Relaxed structures: Im-3m Na(110) on Cc Cu2SiSe3(010)

11 cells of Na(110) on 3 of Cu2SiSe3(010), with [1-13] along [001]; the film is strained by −2.9% and −4.7% in the plane and +2.8% along its normal. The learned potential PET-MAD placed the film on the substrate, for up to three pairs of terminations. DFT then relaxed up to 6 Å on each side of the interface, with the rest of the substrate held and the rest of the film rigid, and the same atoms of each slab alone.

The interface (Cu48Na44Se72Si24), relaxed in r2SCAN+rVV10:
188
Lattice="2.1079 6.3166 0 -17.8514 6.3166 0 0 0 48" pbc="T T F"
Se -8.831 5.409 7.447
Se -2.178 5.409 7.447
Se -13.376 11.726 7.447
Se -6.585 2.44 7.606
Se 0.068 2.44 7.606
Se -11.13 8.757 7.606
Si -8.462 3.396 8.302
Si -1.809 3.396 8.302
Si -13.007 9.713 8.302
Cu -17.288 6.58 8.452
Cu -10.635 6.58 8.452
Cu -3.982 6.58 8.452
Cu -14.595 6.154 9.546
Cu -7.941 6.154 9.546
Cu -1.288 6.154 9.546
Se -3.254 2.298 9.6
Se -14.452 8.614 9.6
Se -7.799 8.614 9.6
Cu -5.548 3.074 9.692
Cu -16.747 9.391 9.692
Cu -10.094 9.391 9.692
Se -12.232 5.5 9.819
Se -5.579 5.5 9.819
Se 1.074 5.5 9.819
Cu -2.29 3.161 11.607
Si -11.096 6.156 11.636
Si -4.443 6.156 11.636
Cu -13.489 9.478 11.607
Cu -6.835 9.478 11.607
Si -15.641 12.473 11.636
Se 0.008 2.242 11.715
Se -15.573 5.552 11.662
Se -8.919 5.552 11.662
Se -2.266 5.552 11.662
Se -11.191 8.559 11.715
Se -4.537 8.559 11.715
Se -3.304 2.386 13.629
Si -5.474 3.006 13.63
Se -12.251 5.404 13.56
Se -5.598 5.404 13.56
Se 1.055 5.404 13.56
Se -14.502 8.702 13.629
Se -7.849 8.702 13.629
Si -16.672 9.323 13.63
Si -10.019 9.323 13.63
Cu -14.524 6.314 13.655
Cu -7.871 6.314 13.655
Cu -1.218 6.314 13.655
Se -6.613 2.358 15.468
Se 0.04 2.358 15.468
Cu -17.797 6.3 15.503
Cu -11.144 6.3 15.503
Cu -4.49 6.3 15.503
Se -11.159 8.675 15.468
Cu -8.871 3.141 15.619
Cu -2.218 3.141 15.619
Cu -13.416 9.458 15.619
Se -15.539 5.517 15.654
Se -8.886 5.517 15.654
Se -2.233 5.517 15.654
Cu -5.599 3.156 17.467
Cu 1.054 3.156 17.467
Se -12.23 5.544 17.493
Se -5.577 5.544 17.493
Se 1.077 5.544 17.493
Si -14.4 6.164 17.491
Si -7.747 6.164 17.491
Si -1.094 6.164 17.491
Cu -10.144 9.473 17.467
Se -3.326 2.246 17.562
Se -14.524 8.563 17.562
Se -7.871 8.563 17.562
Se -8.925 5.404 19.402
Se -2.272 5.404 19.402
Se -13.47 11.721 19.402
Se -6.63 2.386 19.472
Se 0.023 2.386 19.472
Si -2.147 3.006 19.473
Cu -11.198 6.314 19.498
Cu -4.545 6.314 19.498
Cu 2.108 6.314 19.498
Se -11.176 8.702 19.472
Si -13.346 9.323 19.473
Si -6.693 9.323 19.473
Se -3.287 2.358 21.311
Cu -14.47 6.3 21.346
Cu -7.817 6.3 21.346
Cu -1.164 6.3 21.346
Se -14.485 8.675 21.311
Se -7.832 8.675 21.311
Cu -5.544 3.141 21.462
Se -12.213 5.517 21.496
Se -5.56 5.517 21.496
Se 1.093 5.517 21.496
Cu -16.743 9.458 21.462
Cu -10.09 9.458 21.462
Cu -2.272 3.156 23.31
Se -15.556 5.544 23.335
Se -8.903 5.544 23.335
Se -2.25 5.544 23.335
Si -11.073 6.164 23.334
Si -4.42 6.164 23.334
Cu -13.47 9.473 23.31
Cu -6.817 9.473 23.31
Si -15.618 12.481 23.334
Se 0.001 2.246 23.405
Se -11.197 8.563 23.405
Se -4.544 8.563 23.405
Se -3.304 2.383 25.303
Si -5.474 3.001 25.301
Se -12.246 5.406 25.265
Se -5.587 5.408 25.26
Se 1.077 5.425 25.278
Cu -7.825 6.336 25.297
Cu -1.166 6.32 25.3
Cu -14.477 6.364 25.285
Se -14.505 8.742 25.34
Se -7.864 8.713 25.307
Si -16.687 9.334 25.326
Si -10.04 9.307 25.33
Se -4.587 8.646 27.075
Se 0.012 2.362 27.168
Se -11.2 8.659 27.172
Se -8.817 5.535 27.282
Se -2.161 5.525 27.29
Se -15.472 5.567 27.275
Cu -11.129 6.146 27.307
Cu -4.457 6.16 27.298
Cu -15.661 12.502 27.343
Cu -2.433 3.165 27.389
Cu -13.577 9.526 27.433
Cu -6.938 9.499 27.375
Cu -4.958 3.625 28.163
Cu -9.424 9.813 28.379
Cu -16.12 9.907 28.412
Si -14.669 6.167 29.335
Se -3.407 2.242 29.421
Se -12.298 5.554 29.358
Se -5.602 5.596 29.363
Se 1.012 5.711 29.386
Si -7.948 6.026 29.352
Si -1.423 6.155 29.379
Se -7.66 8.482 29.413
Se -14.4 8.579 29.481
Na -0.782 3.3 29.946
Na -10.366 7.587 30.029
Na -4.492 8.389 30.024
Na -12.286 10.11 31.026
Na -9.974 4.391 31.207
Na -3.616 4.655 31.285
Na -16.728 7.128 31.282
Na -15.65 10.409 31.562
Na -13.229 6.85 31.939
Na -7.059 6.841 31.994
Na -0.541 7.171 31.984
Na -0.887 4.256 34.109
Na -10.129 9.757 34.118
Na -6.633 4.03 34.274
Na -3.957 6.374 34.542
Na -13.187 11.464 34.54
Na -9.679 5.862 34.572
Na -0.53 0.442 34.705
Na -15.717 8.993 34.676
Na -3.618 2.437 34.855
Na -12.612 7.59 34.982
Na -7.074 8.227 34.968
Na -0.735 2.626 37.681
Na -9.424 3.774 37.681
Na -3.789 4.348 37.681
Na -12.478 5.497 37.681
Na -6.843 6.071 37.681
Na -1.208 6.645 37.681
Na -15.532 7.219 37.681
Na -9.897 7.794 37.681
Na -4.262 8.368 37.681
Na -12.951 9.516 37.681
Na -16.005 11.239 37.681
Na -0.487 0.616 40.64
Na -3.541 2.339 40.64
Na -6.595 4.062 40.64
Na -0.96 4.636 40.64
Na -9.649 5.785 40.64
Na -4.014 6.359 40.64
Na -12.703 7.507 40.64
Na -7.068 8.081 40.64
Na -15.758 9.23 40.64
Na -10.123 9.804 40.64
Na -13.177 11.527 40.64

The strained slab of Im-3m Na(110) alone (Na44), relaxed in r2SCAN+rVV10:
44
Lattice="2.1079 6.3166 0 -17.8514 6.3166 0 0 0 22.4" pbc="T T F"
Na -0.744 2.636 6.745
Na -9.433 3.785 6.745
Na -3.798 4.359 6.745
Na -12.487 5.508 6.745
Na -6.852 6.082 6.745
Na -1.217 6.656 6.745
Na -15.541 7.23 6.745
Na -9.906 7.804 6.745
Na -4.271 8.379 6.745
Na -12.96 9.527 6.745
Na -16.014 11.25 6.745
Na -0.517 0.626 9.705
Na -3.571 2.349 9.705
Na -6.625 4.072 9.705
Na -0.99 4.646 9.705
Na -9.679 5.794 9.705
Na -4.044 6.368 9.705
Na -12.733 7.517 9.705
Na -7.098 8.091 9.705
Na -15.787 9.24 9.705
Na -10.152 9.814 9.705
Na -13.207 11.537 9.705
Na -0.756 2.635 12.696
Na -9.445 3.784 12.696
Na -3.81 4.358 12.696
Na -12.499 5.506 12.696
Na -6.864 6.081 12.696
Na -1.229 6.655 12.696
Na -15.554 7.229 12.696
Na -9.918 7.803 12.696
Na -4.283 8.378 12.696
Na -12.973 9.526 12.696
Na -16.027 11.249 12.696
Na -0.508 0.626 15.655
Na -3.563 2.349 15.655
Na -6.617 4.071 15.655
Na -0.982 4.646 15.655
Na -9.671 5.794 15.655
Na -4.036 6.368 15.655
Na -12.725 7.517 15.655
Na -7.09 8.091 15.655
Na -15.779 9.24 15.655
Na -10.144 9.814 15.655
Na -13.198 11.537 15.655
